Relaxed surfaces of BiSeO4 (P-1)

Miller indices refer to the conventional cell with roughly a = 5.5 Å, b = 7.9 Å, c = 8.6 Å, alpha = 71.4°, beta = 84.6°, gamma = 87.8°. A slab's termination, or an adsorbate's site, needn't be the most stable one. Unless it was free, the lattice is the bulk crystal's, which may come from another functional.

A (010) slab (8 Bi, 32 O and 8 Se atoms), relaxed in r2SCAN+rVV10:
48
Lattice="5.4821 0 0 -0.8226 8.599 0 0 0 28.6854" pbc="T T F"
O 4.783 6.004 7.245
Se 3.528 7.107 7.48
O 3.057 1.82 7.906
O 4.346 8.424 8.155
Bi 0.706 4.969 8.743
O 2.551 6.58 8.841
O 3.922 4.124 8.997
Se 3.935 2.464 9.092
O 0.1 2.183 9.188
Bi 1.104 0.105 9.792
O -0.075 6.446 10.016
O 3.245 1.909 10.512
O 1.682 4.411 10.78
O 4.203 8.456 11.219
Bi 3.711 6.12 11.297
O 4.683 4.09 11.656
O 0.843 2.217 12.078
Se 0.826 3.944 12.181
O 1.578 8.22 12.312
Bi 4.303 1.397 12.454
O -0.205 6.366 12.985
Se 0.602 7.693 13.56
O 2.915 4.854 13.842
O 0.304 0.249 14.005
O 4.954 3.344 14.681
O 1.52 7.339 14.843
Se 3.832 4.499 15.125
O 4.639 5.827 15.7
Bi 0.955 2.197 16.232
O 2.857 3.973 16.373
Se 3.608 8.248 16.504
O 4.415 1.376 16.608
O -0.249 8.103 17.029
Bi 0.724 6.072 17.388
O 0.232 3.737 17.466
O 2.753 7.782 17.905
O 2.012 1.685 18.174
O 4.51 5.747 18.669
Bi 4.153 3.489 18.894
O 5.157 1.41 19.497
Se 1.323 1.13 19.593
O 0.513 8.069 19.688
O 1.883 5.612 19.845
Bi 3.728 7.223 19.942
O 0.089 3.768 20.53
O 2.2 1.774 20.779
Se 0.907 5.086 21.205
O -0.349 6.188 21.441

A (010) slab (8 Bi, 32 O and 8 Se atoms), relaxed in r2SCAN+rVV10:
48
Lattice="5.4821 0 0 -0.8226 8.599 0 0 0 30.4082" pbc="T T F"
O 2.372 4.999 7.647
O 4.721 3.676 8.148
Se 3.57 4.72 8.677
O 4.357 6.121 9.129
Bi 0.805 2.564 9.639
Se 3.445 8.575 9.75
O 4.234 1.679 9.872
O 2.78 4.184 10.095
O -0.36 8.427 10.058
Bi 0.507 6.316 10.745
O 0.04 4.059 10.89
O 2.716 8.041 11.205
O 1.835 2.038 11.612
O 4.414 6.053 12.127
Bi 3.877 3.762 12.236
O 4.869 1.671 12.6
O 0.237 8.406 12.889
Se 1.039 1.53 13.038
O 1.714 5.892 12.982
Bi 3.639 7.686 13.225
O 0.069 3.984 13.855
Se 0.853 5.361 14.33
O 3.091 2.114 14.918
O -0.259 6.479 14.853
O 1.942 5.073 15.49
O 5.292 0.708 15.555
Se 4.18 1.826 16.078
O 4.963 3.203 16.553
Bi 0.571 8.1 17.183
O 3.318 1.295 17.426
Se 3.994 5.657 17.371
O 3.973 7.38 17.519
O 0.164 5.516 17.808
Bi 1.156 3.425 18.173
O 0.618 1.135 18.281
O 3.197 5.149 18.796
O 1.494 7.745 19.204
O 4.993 3.128 19.518
Bi 4.526 0.871 19.663
O 2.253 3.003 20.313
O 4.57 7.359 20.35
O 0.799 5.508 20.537
Se 0.765 7.211 20.658
Bi 4.228 4.623 20.77
O 0.675 1.066 21.279
Se 1.463 2.467 21.731
O 0.312 3.511 22.26
O 2.66 2.188 22.761

A (100) slab (12 Bi, 48 O and 12 Se atoms), relaxed in r2SCAN+rVV10:
72
Lattice="7.8919 0 0 2.7581 8.1861 0 0 0 30.0231" pbc="T T F"
O 8.174 1.736 7.276
O 2.999 1.723 7.373
O 5.863 5.557 7.434
Se 1.583 1.721 8.223
Se 4.384 5.776 8.224
Bi 5.179 1.399 8.399
O 3.801 4.186 8.46
Bi 7.77 5.474 8.606
O 1.595 0.292 9.111
O 7.233 7.495 9.087
O 6.371 3.329 9.158
O 1.496 2.977 9.337
O 9.786 6.282 9.826
O 6.796 0.79 9.946
O 4.915 5.94 9.866
O 3.994 1.766 10.076
Bi 3.444 3.742 10.621
O 7.506 4.985 10.694
Bi 5.769 7.855 10.699
Se 6.946 3.332 10.77
Se 9.781 7.597 10.838
O 5.486 3.493 11.646
O 3.316 7.652 11.62
O 8.544 7.55 11.951
O 2.873 2.146 12.654
O 8.091 2.1 12.926
O 5.845 6.216 12.901
Se 1.603 2.121 13.734
Bi 5.477 1.824 13.834
Se 4.388 6.3 13.815
O 3.87 4.669 13.905
Bi 7.859 5.978 13.933
O 1.768 0.702 14.588
O 6.437 3.769 14.613
O 7.37 7.923 14.577
O 1.603 3.403 14.784
O 9.877 6.707 15.239
O 6.954 1.222 15.435
O 4.111 2.187 15.446
O 5.044 6.34 15.41
Bi 3.622 4.132 16.09
O 7.611 5.441 16.118
Bi 3.245 0.099 16.189
Se 7.093 3.81 16.208
Se 9.878 7.989 16.289
O 5.636 3.894 17.122
O 3.39 8.01 17.097
O 8.608 7.964 17.369
O 2.937 2.56 18.073
O 8.164 2.458 18.404
O 5.995 6.617 18.377
Se 1.7 2.513 19.185
Bi 5.712 2.255 19.324
O 3.975 5.125 19.329
Se 4.534 6.778 19.253
Bi 8.036 6.368 19.402
O 4.729 0.158 19.947
O 1.927 1.134 20.077
O 1.694 3.828 20.197
O 6.566 4.17 20.157
O 9.984 7.133 20.686
O 7.128 1.632 20.912
O 4.248 2.614 20.936
O 5.11 6.781 20.866
Bi 3.711 4.636 21.417
Bi 3.544 0.525 21.624
O 7.68 5.924 21.563
Se 7.14 0.203 21.8
Se 7.096 4.333 21.799
O 5.724 0.201 22.65
O 5.617 4.553 22.589
O 0.548 0.188 22.747

A (001) slab (8 Bi, 32 O and 8 Se atoms), relaxed in r2SCAN+rVV10:
48
Lattice="5.4821 0 0 0.299 7.8862 0 0 0 31.2957" pbc="T T F"
O 4.701 4.551 6.638
Se 4.901 4.354 8.218
O 0.857 5.427 8.535
Bi 5.067 7.426 8.651
O 0.937 1.406 8.945
O 3.828 5.632 8.911
O 2.767 3.024 10.039
O 3.11 0.322 10.147
Se 1.996 1.597 10.185
O 0.44 7.086 10.489
Bi 1.949 5.483 10.566
O 0.258 4.121 11.114
O 1.296 1.472 11.686
Bi 5.118 0.045 12.53
O 4.257 2.601 12.733
Se 5.124 3.971 12.658
O 1.491 6.476 12.743
O 4.12 5.29 12.845
O 0.861 3.929 13.774
Se 2.24 1.484 14.337
O 0.607 0.951 14.4
O 3.352 7.849 14.364
Bi 2.286 5.868 14.569
O 5.653 6.165 15.335
O 2.297 2.022 15.961
Bi 0.182 2.318 16.726
O 4.598 0.337 16.932
O 1.861 7.236 16.896
Se 5.71 6.703 16.959
O 1.607 4.258 17.522
O 3.83 2.897 18.451
O 0.977 1.71 18.553
Se 2.826 4.216 18.638
O 3.693 5.586 18.563
Bi 2.533 0.256 18.766
O 1.172 6.715 19.609
O 2.21 4.066 20.182
Bi 0.519 2.704 20.73
O 2.028 1.101 20.807
Se 0.472 6.59 21.111
O 4.84 7.864 21.149
O 5.183 5.163 21.257
O 4.122 2.555 22.384
O 1.531 6.781 22.35
Bi 2.883 0.761 22.645
O 1.611 2.76 22.761
Se 3.049 3.833 23.078
O 3.249 3.636 24.658

A (010) slab (12 Bi, 48 O and 12 Se atoms), relaxed in r2SCAN+rVV10 with the first 30 atoms held:
72
Lattice="5.4821 0 0 -0.8226 8.599 0 0 0 37.8868" pbc="T T F"
Se 0.908 5.19 14.416
O 3.231 2.368 14.709
O -0.235 6.292 14.838
O 5.268 0.895 15.57
O 1.802 4.819 15.7
Se 4.125 1.997 15.992
O 4.87 3.354 16.571
O 3.14 1.48 17.218
Bi 0.417 8.287 17.233
Se 3.884 5.772 17.273
O 3.82 7.468 17.305
O 0.012 5.664 17.844
Bi 0.964 3.615 18.148
O 0.443 1.3 18.313
O 3.047 5.322 18.692
O 1.462 7.961 19.195
O 4.889 3.385 19.573
Bi 4.368 1.07 19.739
O 4.497 7.619 20.043
O 0.689 5.816 20.581
Se 0.625 7.511 20.614
O 2.191 3.204 20.669
Bi 4.092 4.996 20.654
O 0.461 1.33 21.315
Se 1.207 2.687 21.894
O 2.707 8.464 22.187
O 0.064 3.789 22.317
O 4.744 6.992 23.048
O 2.101 2.316 23.178
Se 3.601 8.093 23.471
O 2.577 4.834 7.572
O 4.897 3.492 8.145
Se 3.726 4.53 8.645
O 4.514 5.933 9.117
Bi 0.937 2.377 9.659
Se 3.567 8.378 9.739
O 4.351 1.478 9.83
O 2.905 4.003 10.042
O -0.242 8.231 10.094
Bi 0.613 6.123 10.726
O 0.164 3.876 10.895
O 2.814 7.861 11.189
O 1.982 1.868 11.643
O 4.538 5.902 12.119
Bi 3.99 3.574 12.261
O 4.994 1.504 12.542
O 0.369 8.266 12.962
Se 1.147 1.388 13.059
O 1.897 5.719 13.168
Bi 3.748 7.529 13.203
O 0.18 3.818 13.834
O 5.152 0.866 24.053
Bi 0.761 5.754 24.684
O 2.613 7.564 24.719
Se 4.184 3.296 24.828
O 4.14 5.017 24.925
O 0.338 3.18 25.345
Bi 1.341 1.11 25.626
O -0.029 7.381 25.767
O 3.349 2.816 26.244
O 1.695 5.422 26.698
O 5.168 0.808 26.992
Bi 3.896 7.16 27.161
O 2.426 0.681 27.845
O 4.751 5.052 27.793
O 0.981 3.206 28.057
Se 0.942 4.905 28.148
Bi 4.395 2.307 28.227
O -0.005 7.35 28.77
Se 1.606 0.154 29.242
O 0.434 1.193 29.742
O 1.932 8.449 30.315

A (010) slab (12 Bi, 48 O and 12 Se atoms), relaxed in r2SCAN+rVV10 with the first 30 atoms held:
72
Lattice="5.4821 0 0 -0.8226 8.599 0 0 0 36.164" pbc="T T F"
Se 0.609 7.693 13.554
O 2.932 4.871 13.847
O 0.289 0.195 13.977
O 4.969 3.398 14.709
O 1.503 7.322 14.838
Se 3.826 4.5 15.131
O 4.571 5.857 15.71
O 4.343 1.371 16.444
Bi 0.94 2.191 16.372
O 2.841 3.983 16.357
Se 3.585 8.275 16.412
O -0.287 8.167 16.982
Bi 0.665 6.117 17.287
O 0.144 3.802 17.452
O 2.748 7.825 17.831
O 1.985 1.865 18.333
O 4.59 5.887 18.712
Bi 4.069 3.572 18.877
O 5.021 1.523 19.181
O 0.39 8.318 19.72
Se 1.149 1.415 19.752
O 1.892 5.707 19.807
Bi 3.793 7.499 19.792
O 0.162 3.833 20.454
Se 0.908 5.19 21.033
O 3.231 2.368 21.326
O -0.235 6.292 21.455
O 5.268 0.895 22.187
O 1.802 4.819 22.317
Se 4.125 1.997 22.61
O 4.798 5.989 7.246
Se 3.535 7.085 7.47
O 3.059 1.818 7.9
O 4.341 8.411 8.147
Bi 0.724 4.959 8.751
O 2.553 6.565 8.828
O 3.927 4.116 9.004
Se 3.938 2.457 9.088
O 0.103 2.17 9.186
Bi 1.104 0.091 9.775
O -0.068 6.435 10.015
O 3.247 1.897 10.505
O 1.695 4.405 10.794
O 4.212 8.451 11.213
Bi 3.731 6.106 11.312
O 4.697 4.071 11.664
O 0.862 2.207 12.09
Se 0.842 3.933 12.196
O 1.6 8.228 12.326
Bi 4.309 1.398 12.44
O -0.164 6.347 12.967
O 4.898 3.343 23.197
Bi 0.425 8.292 23.724
O 3.134 1.462 23.838
Se 3.891 5.757 23.968
O 3.872 7.483 24.074
O 0.036 5.618 24.5
Bi 1.003 3.584 24.852
O 0.521 1.239 24.951
O 3.039 5.285 25.37
O 1.487 7.793 25.659
O 4.802 3.254 26.149
Bi 4.452 1 26.389
O 4.631 7.52 26.978
Se 0.796 7.233 27.076
O 0.806 5.574 27.16
O 2.181 3.125 27.336
Bi 4.01 4.731 27.413
O 0.393 1.278 28.017
O 1.675 7.872 28.264
Se 1.198 2.604 28.694
O -0.065 3.701 28.918
